Relaxed structures from a DFT study of the reaction O-H* + AlCl3 → O-AlCl2* + HCl (first ligand exchange) on hydroxylated monoclinic HfO2(-111), with 2.3 terminal OH and 2.3 bridging OH per nm²

They can include metastable forms, forms that only their symmetry keeps from distorting, and reference structures, such as a clean host or a free molecule. Many lattices were held, and may come from another functional. Learned potentials proposed many of the starting structures, and made any amorphous part.

A slab (1 Al, 2 Cl, 11 H, 36 Hf and 78 O atoms), relaxed in r2SCAN+rVV10 with the first 45 atoms held:
128
Lattice="11.8704 0 0 -4.9449 11.0328 0 0 0 27.5" pbc="T T F"
H 5.751 0.775 6.004
H 0.148 4.439 6
H 6.411 8.122 6.001
O 6.536 0.742 6.556
O 0.933 4.409 6.553
O 7.196 8.091 6.554
H 7.313 2.317 6.789
H 1.708 5.995 6.787
H -3.897 9.674 6.787
O 7.827 3.063 7.194
O 2.221 6.74 7.193
O -3.384 10.418 7.194
O 10.59 0.437 7.717
O 4.985 4.115 7.717
O -0.62 7.793 7.717
O 4.18 0.523 7.891
O -1.425 4.201 7.891
O 4.84 7.878 7.891
O 1.743 1.992 8.309
Hf 9.5 2.307 8.263
O 8.008 5.67 8.308
Hf 3.895 5.984 8.263
O 2.403 9.348 8.307
Hf -1.71 9.662 8.263
Hf 6.26 0.164 8.485
O 8.253 0.694 8.528
Hf 3.756 2.563 8.468
Hf 0.655 3.841 8.484
O 2.648 4.372 8.528
Hf -1.849 6.241 8.467
Hf 6.92 7.519 8.484
O -2.957 8.05 8.527
Hf 4.416 9.918 8.467
Hf 0.508 0.409 8.787
Hf 6.774 4.087 8.787
Hf 1.168 7.764 8.787
O 5.817 2.115 9.188
O 0.213 5.793 9.187
O 6.478 9.47 9.187
O -0.555 2.245 9.378
O 5.71 5.923 9.378
O 0.105 9.6 9.378
O 8.502 3.201 9.728
O 2.897 6.879 9.728
O -2.708 10.556 9.728
O 3.698 2.759 10.433
O -1.905 6.449 10.438
O 4.357 10.119 10.433
O 6.605 0.147 10.782
O 1.007 3.822 10.782
O 7.277 7.504 10.79
O 0.209 0.296 10.938
O 6.475 3.98 10.936
O 0.864 7.658 10.941
Hf 5.492 1.978 11.289
Hf -0.114 5.656 11.293
Hf 6.15 9.334 11.29
Hf -0.268 2.274 11.537
Hf 5.997 5.96 11.54
O 4.223 0.414 11.627
O -1.38 4.087 11.609
O 4.885 7.77 11.611
Hf 0.388 9.637 11.572
O 9.623 1.681 11.666
Hf 8.512 3.492 11.749
O 4.019 5.367 11.667
Hf 2.901 7.178 11.748
O -1.586 9.034 11.689
Hf -2.693 10.844 11.757
Hf 8.355 0.121 11.976
Hf 2.756 3.802 11.971
Hf -2.841 7.465 12.001
O 1.777 1.785 12.356
O 8.037 5.475 12.359
O 2.418 9.158 12.355
O 7.232 1.946 12.494
O 1.632 5.633 12.492
O -3.974 9.304 12.501
O 4.559 3.025 12.827
O 5.2 10.363 12.834
O -1.055 6.66 12.853
O -0.278 2.529 13.564
O 5.986 6.219 13.574
O 0.356 9.899 13.611
O 8.796 3.499 13.898
O 3.204 7.201 13.907
O -2.398 10.86 13.974
O 2.428 3.678 14.053
O -3.15 7.343 14.11
O 3.085 11.024 14.074
Hf 1.469 1.688 14.498
Hf 7.736 5.356 14.495
Hf 2.108 9.039 14.499
O 5.598 1.421 14.735
O 0.004 5.038 14.733
O 6.23 8.758 14.716
Hf 7.595 1.936 14.797
Hf 4.495 3.254 14.785
Hf 1.996 5.602 14.793
Hf -1.081 6.8 14.837
Hf -3.697 9.298 14.777
Hf 5.12 10.577 14.798
O 0.209 0.108 14.964
Hf -1.265 3.437 15.033
O 6.514 3.786 14.998
Hf 4.991 7.151 15.03
O 0.912 7.426 14.981
Hf -0.578 10.916 15.116
O 9.656 1.566 15.405
O 4.064 5.264 15.401
O 3.27 1.74 15.516
O -2.348 5.265 15.528
O -1.472 8.891 15.456
O 3.917 9.014 15.559
O 0.423 2.702 16.082
O 6.697 6.416 16.087
O 1.143 10.081 16.065
H 0.94 3.457 16.484
H 7.221 7.131 16.515
H 1.644 10.804 16.525
O 7.306 1.368 16.727
O 1.711 4.968 16.703
O -3.718 8.803 16.721
Al -2.054 8.819 17.143
H 8.076 1.36 17.303
H 2.475 4.94 17.285
Cl -1.356 10.751 17.832
Cl -1.105 7.05 17.857

A slab (1 Al, 2 Cl, 11 H, 36 Hf and 78 O atoms), relaxed in r2SCAN+rVV10 with the first 45 atoms held:
128
Lattice="11.8704 0 0 -4.9449 11.0328 0 0 0 27.5" pbc="T T F"
H 5.751 0.775 6.004
H 0.148 4.439 6
H 6.411 8.122 6.001
O 6.536 0.742 6.556
O 0.933 4.409 6.553
O 7.196 8.091 6.554
H 7.313 2.317 6.789
H 1.708 5.995 6.787
H -3.897 9.674 6.787
O 7.827 3.063 7.194
O 2.221 6.74 7.193
O -3.384 10.418 7.194
O 10.59 0.437 7.717
O 4.985 4.115 7.717
O -0.62 7.793 7.717
O 4.18 0.523 7.891
O -1.425 4.201 7.891
O 4.84 7.878 7.891
O 1.743 1.992 8.309
Hf 9.5 2.307 8.263
O 8.008 5.67 8.308
Hf 3.895 5.984 8.263
O 2.403 9.348 8.307
Hf -1.71 9.662 8.263
Hf 6.26 0.164 8.485
O 8.253 0.694 8.528
Hf 3.756 2.563 8.468
Hf 0.655 3.841 8.484
O 2.648 4.372 8.528
Hf -1.849 6.241 8.467
Hf 6.92 7.519 8.484
O -2.957 8.05 8.527
Hf 4.416 9.918 8.467
Hf 0.508 0.409 8.787
Hf 6.774 4.087 8.787
Hf 1.168 7.764 8.787
O 5.817 2.115 9.188
O 0.213 5.793 9.187
O 6.478 9.47 9.187
O -0.555 2.245 9.378
O 5.71 5.923 9.378
O 0.105 9.6 9.378
O 8.502 3.201 9.728
O 2.897 6.879 9.728
O -2.708 10.556 9.728
O 3.697 2.766 10.435
O -1.905 6.445 10.435
O 4.358 10.123 10.432
O 6.605 0.149 10.783
O 1.01 3.819 10.783
O 7.276 7.504 10.787
O 0.21 0.297 10.938
O 6.474 3.98 10.937
O 0.865 7.659 10.94
Hf 5.49 1.98 11.29
Hf -0.11 5.652 11.289
Hf 6.149 9.334 11.29
Hf -0.267 2.273 11.539
Hf 5.996 5.961 11.541
O 4.223 0.413 11.623
O -1.377 4.085 11.61
O 4.883 7.771 11.605
Hf 0.389 9.638 11.57
O 9.625 1.681 11.667
Hf 8.513 3.492 11.748
O 4.02 5.367 11.677
Hf 2.901 7.178 11.75
O -1.585 9.032 11.688
Hf -2.691 10.841 11.756
Hf 8.356 0.122 11.976
Hf 2.755 3.804 11.983
Hf -2.845 7.465 11.993
O 1.781 1.782 12.36
O 8.039 5.474 12.356
O 2.419 9.161 12.352
O 7.233 1.949 12.495
O 1.632 5.633 12.49
O -3.975 9.303 12.499
O 4.551 3.019 12.832
O -1.056 6.656 12.84
O 5.201 10.363 12.836
O -0.273 2.525 13.569
O 6.002 6.242 13.57
O 0.358 9.903 13.61
O 8.805 3.501 13.897
O 3.204 7.214 13.911
O -2.395 10.851 13.974
O 2.414 3.673 14.075
O -3.145 7.346 14.103
O 3.089 11.026 14.075
Hf 1.479 1.679 14.493
Hf 7.735 5.358 14.493
Hf 2.113 9.043 14.498
O 5.606 1.415 14.742
O 0.005 5.04 14.746
O 6.233 8.759 14.72
Hf 7.6 1.936 14.8
Hf 4.497 3.249 14.792
Hf 2.013 5.614 14.811
Hf -1.08 6.803 14.812
Hf -3.697 9.294 14.779
Hf 5.124 10.578 14.8
O 0.214 0.107 14.972
Hf -1.266 3.443 15.025
O 6.522 3.783 14.989
Hf 4.992 7.148 15.035
O 0.905 7.433 14.957
Hf -0.572 10.913 15.118
O 4.087 5.245 15.335
O 9.665 1.571 15.409
O 3.272 1.727 15.517
O -2.347 5.273 15.528
O -1.462 8.881 15.464
O 3.922 9.019 15.56
O 0.435 2.704 16.095
O 6.701 6.412 16.086
O 1.145 10.076 16.07
H 0.973 3.404 16.522
H 7.224 7.125 16.519
H 1.648 10.799 16.528
O 7.314 1.362 16.728
O -3.71 8.787 16.723
O 1.828 5.243 16.77
Al -2.048 8.816 17.146
H 8.082 1.355 17.306
H 1.104 5.6 17.295
Cl -1.357 10.744 17.84
Cl -1.102 7.048 17.9

A slab (1 Al, 2 Cl, 11 H, 36 Hf and 78 O atoms), relaxed in r2SCAN+rVV10 with the first 45 atoms held:
128
Lattice="11.8704 0 0 -4.9449 11.0328 0 0 0 27.5" pbc="T T F"
H 5.751 0.775 6.004
H 0.148 4.439 6
H 6.411 8.122 6.001
O 6.536 0.742 6.556
O 0.933 4.409 6.553
O 7.196 8.091 6.554
H 7.313 2.317 6.789
H 1.708 5.995 6.787
H -3.897 9.674 6.787
O 7.827 3.063 7.194
O 2.221 6.74 7.193
O -3.384 10.418 7.194
O 10.59 0.437 7.717
O 4.985 4.115 7.717
O -0.62 7.793 7.717
O 4.18 0.523 7.891
O -1.425 4.201 7.891
O 4.84 7.878 7.891
O 1.743 1.992 8.309
Hf 9.5 2.307 8.263
O 8.008 5.67 8.308
Hf 3.895 5.984 8.263
O 2.403 9.348 8.307
Hf -1.71 9.662 8.263
Hf 6.26 0.164 8.485
O 8.253 0.694 8.528
Hf 3.756 2.563 8.468
Hf 0.655 3.841 8.484
O 2.648 4.372 8.528
Hf -1.849 6.241 8.467
Hf 6.92 7.519 8.484
O -2.957 8.05 8.527
Hf 4.416 9.918 8.467
Hf 0.508 0.409 8.787
Hf 6.774 4.087 8.787
Hf 1.168 7.764 8.787
O 5.817 2.116 9.188
O 0.213 5.793 9.187
O 6.478 9.47 9.187
O -0.556 2.245 9.378
O 5.71 5.923 9.378
O 0.104 9.6 9.378
O 8.502 3.201 9.728
O 2.897 6.879 9.728
O -2.708 10.556 9.728
O 3.697 2.768 10.434
O -1.905 6.44 10.434
O 4.363 10.121 10.436
O 6.61 0.145 10.784
O 1.006 3.827 10.781
O 7.273 7.519 10.791
O 0.209 0.293 10.941
O 6.468 3.98 10.939
O 0.864 7.652 10.937
Hf 5.491 1.983 11.292
Hf -0.109 5.653 11.292
Hf 6.146 9.335 11.292
Hf -0.269 2.278 11.544
Hf 0.387 9.631 11.54
O 4.222 0.413 11.607
O -1.378 4.089 11.618
Hf 5.993 5.964 11.564
O 4.88 7.771 11.603
O 9.626 1.678 11.673
O 4.021 5.361 11.685
O -1.599 9.04 11.67
Hf -2.696 10.858 11.746
Hf 8.51 3.495 11.75
Hf 2.909 7.17 11.758
Hf 8.358 0.119 11.982
Hf 2.753 3.796 11.984
Hf -2.847 7.464 11.979
O 1.767 1.799 12.349
O 8.031 5.478 12.338
O 2.421 9.148 12.351
O 7.236 1.952 12.489
O 1.634 5.627 12.501
O -3.982 9.307 12.543
O 4.54 3.004 12.836
O -1.053 6.687 12.836
O 5.215 10.349 12.854
O -0.283 2.52 13.576
O 5.986 6.26 13.592
O 0.353 9.873 13.57
O 8.805 3.514 13.909
O 3.203 7.196 13.94
O -2.412 10.885 13.904
O 2.42 3.654 14.08
O -3.165 7.342 14.077
O 3.074 11.027 14.06
Hf 1.465 1.691 14.508
Hf 7.722 5.354 14.491
Hf 2.116 9.038 14.494
O 5.585 1.384 14.715
O -0.012 5.067 14.714
Hf -3.619 9.295 14.732
Hf 7.585 1.924 14.79
Hf 4.488 3.208 14.803
Hf 1.987 5.604 14.801
Hf -1.109 6.876 14.802
Hf 5.144 10.579 14.815
O 6.277 8.757 14.868
O 0.258 0.087 15.016
Hf -1.265 3.471 15.033
O 6.499 3.751 14.956
O 0.891 7.447 15
Hf -0.603 10.832 15.034
Hf 4.992 7.141 15.132
O 9.658 1.567 15.4
O 4.055 5.228 15.396
O -1.6 8.943 15.432
O -2.334 5.333 15.548
O 3.899 9.059 15.5
O 3.259 1.654 15.568
O 6.767 6.309 16.035
O 0.418 2.721 16.087
O 1.066 10.072 16.082
H 0.93 3.473 16.497
H 1.585 10.821 16.49
O 7.281 1.334 16.711
O 1.684 5.019 16.72
O -3.808 8.69 16.849
H -2.929 8.769 17.244
H 8.045 1.312 17.296
H 2.446 5.013 17.308
Al 7.168 7.247 17.432
Cl 5.088 7.729 17.899
Cl 8.295 6.402 18.989

A slab (1 Al, 2 Cl, 11 H, 36 Hf and 78 O atoms), relaxed in r2SCAN+rVV10 with the first 45 atoms held:
128
Lattice="11.8704 0 0 -4.9449 11.0328 0 0 0 27.5" pbc="T T F"
H 5.751 0.775 6.004
H 0.148 4.439 6
H 6.411 8.122 6.001
O 6.536 0.742 6.556
O 0.933 4.409 6.553
O 7.196 8.091 6.554
H 7.313 2.317 6.789
H 1.708 5.995 6.787
H -3.897 9.674 6.787
O 7.827 3.063 7.194
O 2.221 6.74 7.193
O -3.384 10.418 7.194
O 10.59 0.437 7.717
O 4.985 4.115 7.717
O -0.62 7.793 7.717
O 4.18 0.523 7.891
O -1.425 4.201 7.891
O 4.84 7.878 7.891
O 1.743 1.992 8.309
Hf 9.5 2.307 8.263
O 8.008 5.67 8.308
Hf 3.895 5.984 8.263
O 2.403 9.348 8.307
Hf -1.71 9.662 8.263
Hf 6.26 0.164 8.485
O 8.253 0.694 8.528
Hf 3.756 2.563 8.468
Hf 0.655 3.841 8.484
O 2.648 4.372 8.528
Hf -1.849 6.241 8.467
Hf 6.92 7.519 8.484
O -2.957 8.05 8.527
Hf 4.416 9.918 8.467
Hf 0.508 0.409 8.787
Hf 6.774 4.087 8.787
Hf 1.168 7.764 8.787
O 5.817 2.115 9.188
O 0.213 5.793 9.187
O 6.478 9.47 9.187
O -0.555 2.245 9.378
O 5.71 5.923 9.378
O 0.105 9.6 9.378
O 8.502 3.201 9.728
O 2.897 6.879 9.728
O -2.708 10.556 9.728
O 3.698 2.76 10.432
O -1.905 6.449 10.438
O 4.357 10.119 10.433
O 6.605 0.147 10.782
O 1.007 3.823 10.781
O 7.277 7.504 10.79
O 0.209 0.296 10.938
O 6.475 3.981 10.936
O 0.864 7.658 10.941
Hf 5.492 1.978 11.289
Hf -0.114 5.656 11.293
Hf 6.151 9.334 11.29
Hf -0.268 2.274 11.537
Hf 5.997 5.96 11.54
O 4.223 0.414 11.627
O -1.38 4.087 11.609
O 4.885 7.77 11.611
Hf 0.388 9.637 11.571
O 9.624 1.681 11.667
Hf 8.512 3.492 11.749
O 4.019 5.367 11.668
Hf 2.902 7.178 11.748
O -1.585 9.034 11.689
Hf -2.692 10.844 11.757
Hf 8.355 0.121 11.976
Hf 2.756 3.802 11.971
Hf -2.841 7.465 12.001
O 1.777 1.785 12.356
O 8.037 5.476 12.359
O 2.418 9.158 12.355
O 7.232 1.946 12.494
O 1.632 5.633 12.492
O -3.974 9.303 12.501
O 4.559 3.025 12.827
O 5.2 10.363 12.834
O -1.055 6.66 12.853
O -0.277 2.529 13.563
O 5.987 6.22 13.574
O 0.357 9.9 13.611
O 8.796 3.499 13.898
O 3.204 7.202 13.907
O -2.398 10.861 13.974
O 2.428 3.678 14.053
O -3.15 7.343 14.111
O 3.085 11.024 14.074
Hf 1.469 1.688 14.498
Hf 7.736 5.357 14.495
Hf 2.109 9.04 14.499
O 5.598 1.422 14.735
O 0.004 5.039 14.733
O 6.231 8.758 14.716
Hf 7.595 1.937 14.796
Hf 4.495 3.254 14.785
Hf 1.996 5.603 14.792
Hf -1.081 6.8 14.837
Hf -3.696 9.298 14.777
Hf 5.121 10.577 14.798
O 0.21 0.108 14.966
Hf -1.265 3.437 15.033
O 6.514 3.786 14.998
Hf 4.991 7.151 15.03
O 0.913 7.426 14.98
Hf -0.577 10.916 15.115
O 9.657 1.567 15.405
O 4.064 5.264 15.401
O 3.27 1.741 15.517
O -2.348 5.265 15.528
O -1.471 8.892 15.455
O 3.918 9.015 15.559
O 0.423 2.702 16.082
O 6.698 6.417 16.086
O 1.143 10.082 16.065
H 0.94 3.458 16.483
H 7.223 7.133 16.513
H 1.645 10.807 16.523
O 7.306 1.365 16.726
O 1.711 4.966 16.702
O -3.716 8.799 16.721
Al -2.052 8.818 17.142
H 8.076 1.355 17.301
H 2.477 4.937 17.283
Cl -1.36 10.75 17.833
Cl -1.096 7.05 17.852
